Relaxed structures from a DFT study of Hf in place of Zr at the 180° domain wall on (010) in polar orthorhombic (Pca21) ZrO2

They can include metastable forms and reference structures, such as a clean host or a free molecule. Learned potentials proposed many of the starting structures, and made any amorphous part.

The defect with the wall at one place (HfO176Zr87), relaxed in r2SCAN+rVV10:
264
Lattice="5.0826 5.2714 0 -5.0826 5.2714 0 0.0003 -0.0006 55.8337" pbc="T T T"
O -1.288 1.565 0.063
O -3.83 6.344 0.063
O 1.253 6.344 0.063
O -1.289 6.836 0.063
Zr 0.017 2.654 1.256
Zr -2.524 5.255 1.256
Zr 2.558 5.255 1.256
Zr 0.017 7.926 1.256
O 1.275 1.636 2.532
O -1.267 3.671 2.533
O -3.809 4.239 2.533
O 1.274 4.239 2.533
O -1.266 6.274 2.532
O 3.816 6.274 2.532
O 1.275 6.908 2.532
O -1.267 8.943 2.533
Zr -2.553 2.655 3.81
Zr 2.53 2.655 3.81
Zr -0.011 5.255 3.81
Zr -0.011 10.527 3.81
O -1.246 1.566 5.002
O -3.788 6.345 5.003
O 1.295 6.345 5.002
O -1.247 6.837 5.002
O 1.374 3.748 5.148
O -1.167 4.163 5.149
O 3.915 4.163 5.148
O 1.374 9.019 5.149
Zr 0.08 2.529 6.29
Zr -2.461 5.383 6.291
Zr 2.622 5.383 6.291
Zr 0.08 7.8 6.291
O 1.813 1.888 7.325
O -0.729 6.023 7.325
O 4.354 6.023 7.325
O 1.813 7.159 7.325
O -0.779 3.402 7.911
O -3.32 4.509 7.911
O 1.763 4.509 7.911
O -0.779 8.674 7.911
Zr -2.522 2.782 8.973
Zr 2.561 2.782 8.973
Zr 0.02 5.129 8.973
Zr 0.02 10.401 8.973
O -1.233 1.44 9.986
O -3.774 6.471 9.986
O 1.309 6.471 9.986
O -1.233 6.712 9.986
O 1.308 3.841 10.335
O -1.233 4.07 10.335
O 3.849 4.069 10.335
O 1.308 9.113 10.335
Zr 0.03 2.484 11.349
Zr -2.511 5.427 11.348
Zr 2.571 5.427 11.348
Zr 0.03 7.755 11.348
O 1.845 1.927 12.357
O -0.696 5.984 12.357
O 4.387 5.984 12.357
O 1.845 7.198 12.357
O -0.697 3.348 13.037
O -3.238 4.563 13.037
O 1.845 4.563 13.037
O -0.697 8.62 13.037
Zr -2.512 2.791 14.046
Zr 2.571 2.791 14.046
Zr 0.029 5.12 14.046
Zr 0.029 10.391 14.046
O -1.234 1.434 15.059
O -3.776 6.477 15.059
O 1.307 6.477 15.059
O -1.234 6.705 15.059
O 1.307 3.834 15.408
O -1.234 4.076 15.408
O 3.848 4.076 15.408
O 1.307 9.106 15.408
Zr 0.018 2.493 16.422
Zr -2.524 5.417 16.423
Zr 2.559 5.417 16.422
Zr 0.017 7.765 16.422
O 1.76 1.873 17.483
O -0.782 6.037 17.483
O 4.301 6.037 17.483
O 1.76 7.144 17.483
O -0.733 3.387 18.069
O -3.274 4.523 18.068
O 1.808 4.523 18.069
O -0.733 8.659 18.069
Zr -2.465 2.746 19.105
Zr 2.617 2.746 19.105
Zr 0.076 5.163 19.104
Zr 0.076 10.435 19.105
O -1.171 1.527 20.246
O -3.713 6.382 20.246
O 1.37 6.383 20.246
O -1.172 6.798 20.246
O 1.289 3.708 20.391
O -1.252 4.201 20.391
O 3.83 4.201 20.392
O 1.289 8.98 20.391
Zr -0.016 2.619 21.585
Zr -2.558 5.289 21.585
Zr 2.524 5.289 21.585
Zr -0.016 7.891 21.585
O 1.266 1.601 22.862
O -1.277 3.636 22.86
O -3.818 4.271 22.86
O 1.264 4.271 22.86
O -1.275 6.306 22.862
O 3.808 6.306 22.862
O 1.266 6.873 22.862
O -1.277 8.908 22.861
Zr 0.009 0.017 24.139
Zr 0.01 5.289 24.139
Zr -2.531 7.889 24.139
Zr 2.552 7.889 24.139
O 1.244 3.707 25.33
O -1.296 4.198 25.331
O 3.786 4.198 25.331
O 1.245 8.978 25.33
O -1.376 1.524 25.477
O -3.918 6.381 25.478
O 1.165 6.381 25.478
O -1.376 6.795 25.478
Zr -0.082 2.744 26.619
Zr -2.624 5.16 26.619
Zr 2.459 5.16 26.619
Zr -0.082 8.015 26.619
O -1.818 3.382 27.652
O -4.359 4.521 27.653
O 0.723 4.521 27.652
O -1.818 8.653 27.652
O 0.774 1.871 28.241
O -1.768 6.032 28.241
O 3.315 6.032 28.241
O 0.774 7.143 28.241
Zr -0.022 0.143 29.302
Zr -0.022 5.415 29.302
Zr -2.563 7.76 29.301
Zr 2.519 7.76 29.302
O 1.23 3.833 30.312
O -1.311 4.07 30.312
O 3.771 4.07 30.312
O 1.23 9.105 30.312
O -1.31 1.427 30.665
O -3.852 6.476 30.665
O 1.231 6.476 30.665
O -1.31 6.698 30.665
Zr -0.034 2.79 31.676
Zr -2.575 5.114 31.675
Zr 2.506 5.113 31.676
Zr -0.035 8.061 31.676
O -1.862 3.337 32.676
O -4.402 4.566 32.676
O 0.679 4.567 32.675
O -1.862 8.609 32.676
O 0.687 1.929 33.371
O -1.855 5.974 33.372
O 3.228 5.975 33.371
O 0.686 7.2 33.373
Zr -0.026 0.159 34.374
Zr -0.026 5.429 34.378
Zr -2.565 7.745 34.377
Zr 2.516 7.745 34.376
O 1.236 3.852 35.364
O -1.305 4.051 35.367
O 3.778 4.051 35.364
O 1.236 9.125 35.367
O -1.303 1.414 35.744
O -3.845 6.489 35.746
O 1.239 6.488 35.747
O -1.303 6.685 35.746
Zr -0.024 2.792 36.735
Zr -2.572 5.107 36.739
Zr 2.518 5.109 36.737
Zr -0.026 8.068 36.737
O -1.866 3.329 37.729
O 0.68 4.565 37.735
O -1.872 8.595 37.724
O 0.67 9.84 37.742
O 0.675 1.924 38.442
O -1.859 5.965 38.44
O 3.236 5.961 38.44
O 0.685 7.199 38.437
Hf -0.025 0.167 39.439
Zr -0.02 5.431 39.436
Zr -2.565 7.741 39.433
Zr 2.52 7.744 39.435
O 1.245 3.854 40.422
O -1.299 4.046 40.42
O 3.79 4.053 40.41
O 1.238 9.136 40.409
O -1.292 1.407 40.799
O -3.843 6.485 40.8
O 1.246 6.495 40.807
O -1.298 6.684 40.806
Zr -0.02 2.796 41.792
Zr -2.562 5.109 41.789
Zr 2.524 5.106 41.789
Zr -0.019 8.071 41.788
O -1.864 3.329 42.783
O -4.402 4.572 42.785
O 0.68 4.572 42.786
O -1.861 8.603 42.782
O 0.681 1.937 43.497
O -1.863 5.967 43.497
O 3.222 5.968 43.496
O 0.678 7.209 43.497
Zr -0.02 0.161 44.493
Zr -0.02 5.433 44.492
Zr -2.561 7.744 44.492
Zr 2.52 7.744 44.492
O 1.244 3.855 45.481
O -1.298 4.049 45.48
O 3.785 4.049 45.48
O 1.244 9.127 45.481
O -1.297 1.415 45.863
O -3.838 6.491 45.863
O 1.244 6.49 45.863
O -1.297 6.686 45.863
Zr -0.018 2.795 46.852
Zr -2.559 5.11 46.852
Zr 2.523 5.11 46.852
Zr -0.018 8.067 46.853
O -1.848 3.339 47.855
O -4.39 4.566 47.855
O 0.693 4.566 47.855
O -1.848 8.611 47.855
O 0.687 1.933 48.553
O -1.855 5.973 48.552
O 3.228 5.974 48.552
O 0.687 7.204 48.552
Zr -0.027 0.156 49.553
Zr -0.027 5.427 49.553
Zr -2.568 7.751 49.553
Zr 2.514 7.751 49.553
O 1.238 3.842 50.562
O -1.303 4.064 50.562
O 3.779 4.064 50.563
O 1.238 9.113 50.562
O -1.304 1.436 50.916
O -3.845 6.471 50.916
O 1.238 6.471 50.916
O -1.304 6.707 50.916
Zr -0.014 2.781 51.927
Zr -2.556 5.126 51.927
Zr 2.527 5.126 51.927
Zr -0.014 8.052 51.927
O -1.76 3.398 52.987
O -4.301 4.509 52.987
O 0.781 4.509 52.987
O -1.76 8.67 52.987
O 0.732 1.887 53.575
O -1.809 6.02 53.575
O 3.273 6.02 53.575
O 0.732 7.159 53.575
Zr -0.075 0.11 54.61
Zr -0.075 5.381 54.61
Zr -2.616 7.798 54.61
Zr 2.467 7.798 54.61
O 1.172 3.747 55.75
O -1.369 4.161 55.75
O 3.714 4.161 55.751
O 1.172 9.018 55.75

The defect with the wall at one place (HfO176Zr87), relaxed in r2SCAN+rVV10:
264
Lattice="5.0826 5.2714 0 -5.0826 5.2714 0 0.0003 -0.0006 55.8337" pbc="T T T"
O -1.331 1.564 0.072
O -3.873 6.343 0.073
O 1.21 6.343 0.072
O -1.331 6.835 0.073
Zr -0.025 2.653 1.266
Zr -2.567 5.254 1.266
Zr 2.516 5.254 1.266
Zr -0.025 7.925 1.266
O 1.232 1.636 2.542
O -1.309 3.67 2.542
O -3.85 4.238 2.543
O 1.232 4.238 2.543
O -1.309 6.272 2.542
O 3.773 6.272 2.542
O 1.232 6.907 2.542
O -1.309 8.941 2.542
Zr 2.489 2.654 3.82
Zr -0.052 5.254 3.82
Zr 5.031 5.254 3.82
Zr 2.489 7.925 3.82
O -1.287 1.564 5.012
O -3.828 6.344 5.012
O 1.255 6.344 5.012
O -1.287 6.836 5.012
O 1.334 3.747 5.159
O -1.207 4.162 5.159
O 3.876 4.162 5.159
O 1.334 9.018 5.159
Zr 0.041 2.527 6.3
Zr -2.501 5.382 6.3
Zr 2.582 5.382 6.3
Zr 0.041 7.798 6.3
O 1.776 1.888 7.334
O -0.766 6.02 7.334
O 4.317 6.02 7.334
O 1.776 7.159 7.334
O -0.815 3.399 7.923
O -3.357 4.509 7.923
O 1.726 4.509 7.922
O -0.815 8.671 7.922
Zr -2.561 2.781 8.983
Zr 2.522 2.781 8.983
Zr -0.02 5.127 8.983
Zr -0.019 10.398 8.983
O -1.271 1.437 9.994
O -3.812 6.471 9.994
O 1.27 6.471 9.994
O -1.271 6.708 9.993
O 1.269 3.843 10.346
O -1.272 4.065 10.346
O 3.81 4.065 10.346
O 1.269 9.114 10.346
Zr -0.007 2.48 11.357
Zr -2.548 5.428 11.357
Zr 2.534 5.428 11.357
Zr -0.007 7.751 11.357
O 1.821 1.933 12.357
O -0.72 5.974 12.357
O 4.362 5.975 12.357
O 1.821 7.205 12.357
O -0.727 3.341 13.054
O -3.269 4.566 13.052
O 1.814 4.567 13.053
O -0.728 8.612 13.053
Zr -2.556 2.796 14.057
Zr 2.525 2.796 14.058
Zr -0.015 5.112 14.059
Zr -0.015 10.382 14.056
O -1.276 1.416 15.049
O -3.818 6.489 15.045
O 1.266 6.49 15.048
O -1.276 6.689 15.046
O 1.263 3.857 15.428
O -1.278 4.052 15.429
O 3.805 4.052 15.428
O 1.263 9.126 15.426
Zr -0.013 2.472 16.419
Zr -2.557 5.432 16.419
Zr 2.532 5.434 16.419
Zr -0.015 7.748 16.417
O 1.833 1.945 17.405
O -0.72 5.975 17.416
O 4.373 5.972 17.424
O 1.825 7.211 17.412
O -0.725 3.341 18.118
O -3.275 4.578 18.121
O 1.819 4.574 18.121
O -0.714 8.616 18.124
Zr -2.558 2.797 19.116
Zr 2.525 2.8 19.114
Zr -0.018 5.109 19.117
Hf -0.014 10.373 19.12
O -1.277 1.404 20.092
O -3.828 6.487 20.091
O 1.26 6.494 20.102
O -1.283 6.686 20.104
O 1.26 3.855 20.487
O -1.284 4.047 20.488
O 3.805 4.055 20.482
O 1.254 9.133 20.481
Zr -0.02 2.469 21.47
Zr -2.562 5.434 21.471
Zr 2.525 5.431 21.47
Zr -0.018 7.745 21.472
O 1.821 1.937 22.464
O -0.72 5.969 22.469
O 4.364 5.968 22.467
O 1.825 7.21 22.465
O -0.716 3.331 23.178
O -3.26 4.573 23.177
O 1.825 4.574 23.179
O -0.719 8.604 23.178
Zr -2.558 2.796 24.173
Zr 2.523 2.796 24.173
Zr -0.017 5.108 24.173
Zr -0.017 10.38 24.174
O -1.281 1.414 25.162
O -3.823 6.491 25.162
O 1.26 6.491 25.161
O -1.282 6.686 25.163
O 1.26 3.854 25.545
O -1.281 4.05 25.545
O 3.801 4.05 25.544
O 1.26 9.126 25.544
Zr -0.019 2.474 26.534
Zr -2.56 5.431 26.534
Zr 2.522 5.431 26.534
Zr -0.019 7.745 26.533
O 1.811 1.929 27.537
O -0.731 5.975 27.537
O 4.352 5.975 27.537
O 1.811 7.201 27.537
O -0.724 3.337 28.234
O -3.265 4.567 28.234
O 1.818 4.568 28.234
O -0.724 8.608 28.234
Zr -2.552 2.791 29.234
Zr 2.531 2.79 29.234
Zr -0.01 5.114 29.234
Zr -0.011 10.385 29.234
O -1.276 1.427 30.244
O -3.817 6.477 30.244
O 1.266 6.477 30.244
O -1.276 6.699 30.244
O 1.266 3.834 30.597
O -1.275 4.07 30.597
O 3.808 4.07 30.597
O 1.266 9.105 30.597
Zr -0.023 2.489 31.608
Zr -2.565 5.415 31.608
Zr 2.518 5.415 31.608
Zr -0.023 7.761 31.608
O 1.723 1.872 32.668
O -0.818 6.033 32.668
O 4.264 6.033 32.667
O 1.723 7.143 32.668
O -0.769 3.383 33.256
O -3.311 4.522 33.256
O 1.772 4.522 33.256
O -0.769 8.654 33.256
Zr -2.504 2.744 34.29
Zr 2.578 2.744 34.291
Zr 0.037 5.161 34.291
Zr 0.037 10.432 34.291
O -1.21 1.524 35.431
O -3.751 6.381 35.431
O 1.331 6.381 35.432
O -1.21 6.796 35.431
O 1.25 3.707 35.578
O -1.291 4.198 35.578
O 3.791 4.198 35.578
O 1.25 8.978 35.578
Zr -0.056 2.618 36.771
Zr -2.597 5.287 36.771
Zr 2.486 5.287 36.771
Zr -0.056 7.889 36.77
O 1.228 1.6 38.048
O -1.315 3.635 38.047
O -3.856 4.27 38.047
O 1.226 4.27 38.047
O -1.314 6.305 38.048
O 3.769 6.305 38.048
O 1.228 6.872 38.048
O -1.315 8.907 38.047
Zr 2.513 2.617 39.324
Zr -0.028 5.288 39.325
Zr 5.054 5.288 39.325
Zr 2.512 7.888 39.325
O 1.207 3.707 40.517
O -1.335 4.198 40.517
O 3.748 4.198 40.517
O 1.207 8.978 40.517
O -1.414 1.524 40.663
O -3.956 6.381 40.663
O 1.127 6.381 40.663
O -1.414 6.796 40.663
Zr -0.12 2.744 41.805
Zr -2.661 5.161 41.805
Zr 2.422 5.161 41.805
Zr -0.12 8.015 41.805
O -1.852 3.385 42.84
O 3.231 3.385 42.84
O 0.689 4.521 42.84
O 0.689 9.792 42.84
O 0.739 1.871 43.425
O -1.802 6.035 43.425
O 3.28 6.035 43.425
O 0.739 7.142 43.425
Zr -0.06 0.143 44.487
Zr -0.061 5.415 44.487
Zr -2.602 7.762 44.487
Zr 2.481 7.762 44.487
O 1.191 3.832 45.501
O -1.35 4.074 45.501
O 3.732 4.074 45.501
O 1.191 9.103 45.501
O -1.35 1.432 45.849
O -3.891 6.474 45.849
O 1.192 6.474 45.849
O -1.35 6.703 45.849
Zr -0.072 2.789 46.863
Zr -2.613 5.117 46.863
Zr 2.47 5.117 46.863
Zr -0.072 8.06 46.863
O -1.886 3.346 47.872
O 3.197 3.346 47.872
O 0.656 4.56 47.872
O 0.656 9.831 47.872
O 0.656 1.924 48.551
O -1.885 5.982 48.551
O 3.197 5.982 48.551
O 0.656 7.196 48.551
Zr -0.071 0.153 49.561
Zr -0.071 5.424 49.561
Zr -2.612 7.753 49.561
Zr 2.47 7.753 49.561
O 1.192 3.838 50.574
O -1.349 4.068 50.574
O 3.734 4.068 50.574
O 1.192 9.11 50.574
O -1.349 1.438 50.922
O -3.89 6.468 50.922
O 1.192 6.468 50.922
O -1.349 6.71 50.922
Zr -0.059 2.779 51.937
Zr -2.601 5.127 51.937
Zr 2.482 5.127 51.937
Zr -0.059 8.051 51.937
O -1.801 3.4 52.998
O -4.343 4.507 52.998
O 0.74 4.506 52.998
O -1.801 8.671 52.998
O 0.691 1.886 53.583
O -1.85 6.02 53.583
O 3.233 6.02 53.583
O 0.691 7.157 53.583
Zr 2.424 2.526 54.619
Zr -0.117 5.38 54.619
Zr 4.965 5.38 54.619
Zr 2.424 7.798 54.619
O 1.131 3.745 55.76
O -1.41 4.161 55.761
O 3.672 4.161 55.761
O 1.131 9.017 55.761

The defect with the wall at one place (HfO176Zr87), relaxed in r2SCAN+rVV10:
264
Lattice="5.0826 5.2714 0 -5.0826 5.2714 0 0.0003 -0.0006 55.8337" pbc="T T T"
O -1.289 1.564 0.064
O -3.83 6.344 0.065
O 1.252 6.344 0.065
O -1.289 6.835 0.064
Zr 0.016 2.654 1.257
Zr -2.525 5.255 1.257
Zr 2.558 5.255 1.258
Zr 0.016 7.925 1.257
O 1.273 1.636 2.534
O -1.268 3.671 2.534
O -3.809 4.239 2.534
O 1.273 4.239 2.534
O -1.268 6.273 2.534
O 3.815 6.273 2.534
O 1.273 6.908 2.534
O -1.268 8.942 2.534
Zr -2.553 2.655 3.812
Zr 2.529 2.655 3.812
Zr -0.012 5.255 3.812
Zr -0.012 10.527 3.812
O -1.247 1.565 5.004
O -3.789 6.345 5.004
O 1.294 6.345 5.004
O -1.247 6.837 5.004
O 1.373 3.748 5.149
O -1.168 4.163 5.15
O 3.914 4.163 5.15
O 1.373 9.019 5.149
Zr 0.079 2.528 6.292
Zr -2.462 5.382 6.292
Zr 2.621 5.382 6.292
Zr 0.079 7.8 6.292
O 1.812 1.888 7.327
O -0.729 6.023 7.327
O 4.353 6.023 7.327
O 1.812 7.159 7.327
O -0.779 3.402 7.912
O -3.321 4.509 7.912
O 1.762 4.509 7.913
O -0.78 8.673 7.912
Zr -2.522 2.782 8.974
Zr 2.56 2.782 8.974
Zr 0.019 5.129 8.974
Zr 0.019 10.4 8.974
O -1.233 1.44 9.988
O -3.775 6.47 9.988
O 1.308 6.47 9.988
O -1.233 6.712 9.988
O 1.307 3.841 10.336
O -1.234 4.07 10.336
O 3.849 4.069 10.336
O 1.307 9.113 10.336
Zr 0.03 2.484 11.351
Zr -2.512 5.427 11.351
Zr 2.571 5.427 11.351
Zr 0.03 7.755 11.351
O 1.844 1.927 12.359
O -0.697 5.984 12.359
O 4.386 5.984 12.359
O 1.844 7.198 12.359
O -0.698 3.349 13.039
O -3.239 4.563 13.039
O 1.844 4.563 13.039
O -0.698 8.62 13.039
Zr -2.513 2.792 14.049
Zr 2.57 2.792 14.049
Zr 0.028 5.12 14.049
Zr 0.029 10.391 14.049
O -1.235 1.434 15.062
O -3.777 6.477 15.062
O 1.306 6.477 15.062
O -1.235 6.706 15.062
O 1.306 3.835 15.41
O -1.235 4.076 15.41
O 3.847 4.076 15.41
O 1.306 9.107 15.41
Zr 0.017 2.494 16.425
Zr -2.525 5.418 16.425
Zr 2.558 5.418 16.425
Zr 0.016 7.766 16.425
O 1.759 1.874 17.485
O -0.782 6.038 17.486
O 4.301 6.038 17.486
O 1.759 7.146 17.485
O -0.734 3.389 18.071
O -3.275 4.524 18.071
O 1.808 4.524 18.071
O -0.734 8.66 18.071
Zr -2.466 2.747 19.107
Zr 2.617 2.747 19.107
Zr 0.075 5.164 19.107
Zr 0.075 10.436 19.108
O -1.172 1.528 20.248
O -3.713 6.384 20.25
O 1.369 6.384 20.249
O -1.172 6.799 20.248
O 1.288 3.709 20.393
O -1.253 4.202 20.395
O 3.829 4.202 20.394
O 1.288 8.981 20.394
Zr -0.017 2.621 21.589
Zr -2.559 5.29 21.588
Zr 2.522 5.29 21.588
Zr -0.017 7.892 21.587
O 1.265 1.603 22.867
O -1.278 3.637 22.864
O -3.819 4.272 22.863
O 1.261 4.273 22.86
O -1.276 6.307 22.864
O 3.807 6.307 22.865
O 1.265 6.874 22.865
O -1.277 8.909 22.864
Zr 0.008 0.019 24.14
Zr 0.007 5.289 24.144
Zr -2.529 7.889 24.142
Zr 2.551 7.889 24.141
O 1.243 3.707 25.33
O -1.298 4.198 25.336
O 3.786 4.199 25.332
O 1.244 8.979 25.334
O -1.376 1.524 25.479
O -3.919 6.381 25.485
O 1.166 6.38 25.481
O -1.375 6.794 25.477
Zr -0.079 2.74 26.619
Zr -2.631 5.156 26.625
Zr 2.461 5.16 26.623
Zr -0.082 8.015 26.621
O -1.827 8.642 27.643
O -1.818 3.376 27.651
O 0.727 4.513 27.656
O 0.717 9.788 27.663
O 0.769 1.86 28.248
O -1.763 6.027 28.243
O 3.331 6.022 28.244
O 0.784 7.134 28.236
Hf -0.018 0.152 29.306
Zr -0.017 5.415 29.3
Zr -2.561 7.758 29.298
Zr 2.524 7.759 29.299
O 1.238 3.833 30.312
O -1.305 4.068 30.309
O 3.783 4.076 30.297
O 1.232 9.115 30.299
O -1.297 1.422 30.656
O -3.848 6.472 30.659
O 1.239 6.48 30.663
O -1.304 6.701 30.662
Zr -0.029 2.791 31.672
Zr -2.57 5.115 31.669
Zr 2.515 5.113 31.668
Zr -0.027 8.066 31.667
O -1.859 3.334 32.666
O -4.398 4.568 32.669
O 0.685 4.568 32.67
O -1.856 8.609 32.665
O 0.692 1.931 33.367
O -1.852 5.974 33.368
O 3.233 5.975 33.365
O 0.689 7.203 33.367
Zr -0.019 0.16 34.371
Zr -0.02 5.432 34.37
Zr -2.56 7.746 34.369
Zr 2.521 7.746 34.37
O 1.243 3.855 35.359
O -1.298 4.051 35.357
O 3.784 4.051 35.358
O 1.243 9.127 35.359
O -1.298 1.414 35.74
O -3.839 6.492 35.741
O 1.243 6.492 35.74
O -1.298 6.686 35.741
Zr -0.021 2.797 36.729
Zr -2.562 5.109 36.73
Zr 2.52 5.109 36.73
Zr -0.021 8.069 36.73
O -1.861 3.334 37.725
O -4.402 4.573 37.725
O 0.68 4.573 37.725
O -1.861 8.605 37.725
O 0.68 1.937 38.436
O -1.861 5.969 38.436
O 3.222 5.97 38.436
O 0.681 7.209 38.436
Zr -0.02 0.162 39.432
Zr -0.02 5.433 39.432
Zr -2.562 7.745 39.432
Zr 2.521 7.745 39.432
O 1.243 3.858 40.419
O -1.298 4.049 40.419
O 3.785 4.049 40.419
O 1.244 9.129 40.419
O -1.298 1.413 40.804
O -3.839 6.493 40.804
O 1.244 6.493 40.804
O -1.298 6.685 40.804
Zr -0.02 2.798 41.791
Zr -2.561 5.109 41.791
Zr 2.521 5.109 41.791
Zr -0.02 8.069 41.791
O -1.861 3.334 42.787
O -4.402 4.573 42.787
O 0.681 4.573 42.787
O -1.861 8.605 42.787
O 0.68 1.937 43.497
O -1.861 5.969 43.497
O 3.221 5.969 43.497
O 0.68 7.209 43.497
Zr -0.021 0.161 44.494
Zr -0.021 5.433 44.494
Zr -2.562 7.745 44.494
Zr 2.52 7.745 44.494
O 1.243 3.856 45.482
O -1.298 4.051 45.482
O 3.784 4.05 45.482
O 1.243 9.128 45.482
O -1.298 1.416 45.864
O -3.84 6.491 45.864
O 1.243 6.491 45.864
O -1.298 6.687 45.864
Zr -0.019 2.796 46.854
Zr -2.561 5.111 46.854
Zr 2.522 5.111 46.854
Zr -0.019 8.067 46.854
O -1.85 3.34 47.857
O -4.391 4.567 47.857
O 0.692 4.567 47.857
O -1.849 8.611 47.857
O 0.686 1.933 48.554
O -1.856 5.974 48.554
O 3.227 5.974 48.554
O 0.686 7.204 48.554
Zr -0.028 0.156 49.554
Zr -0.028 5.427 49.554
Zr -2.569 7.751 49.554
Zr 2.514 7.751 49.554
O 1.237 3.842 50.564
O -1.304 4.064 50.564
O 3.779 4.064 50.564
O 1.238 9.114 50.564
O -1.304 1.436 50.917
O -3.846 6.471 50.917
O 1.237 6.471 50.917
O -1.304 6.707 50.917
Zr -0.015 2.781 51.928
Zr -2.556 5.126 51.928
Zr 2.527 5.126 51.928
Zr -0.015 8.052 51.928
O -1.761 3.398 52.988
O -4.302 4.509 52.988
O 0.781 4.508 52.988
O -1.76 8.67 52.988
O 0.731 1.887 53.577
O -1.81 6.02 53.577
O 3.272 6.02 53.577
O 0.731 7.159 53.577
Zr -0.075 0.11 54.611
Zr -0.075 5.381 54.611
Zr -2.617 7.797 54.611
Zr 2.466 7.798 54.611
O 1.172 3.747 55.751
O -1.37 4.161 55.751
O 3.713 4.161 55.752
O 1.172 9.018 55.752
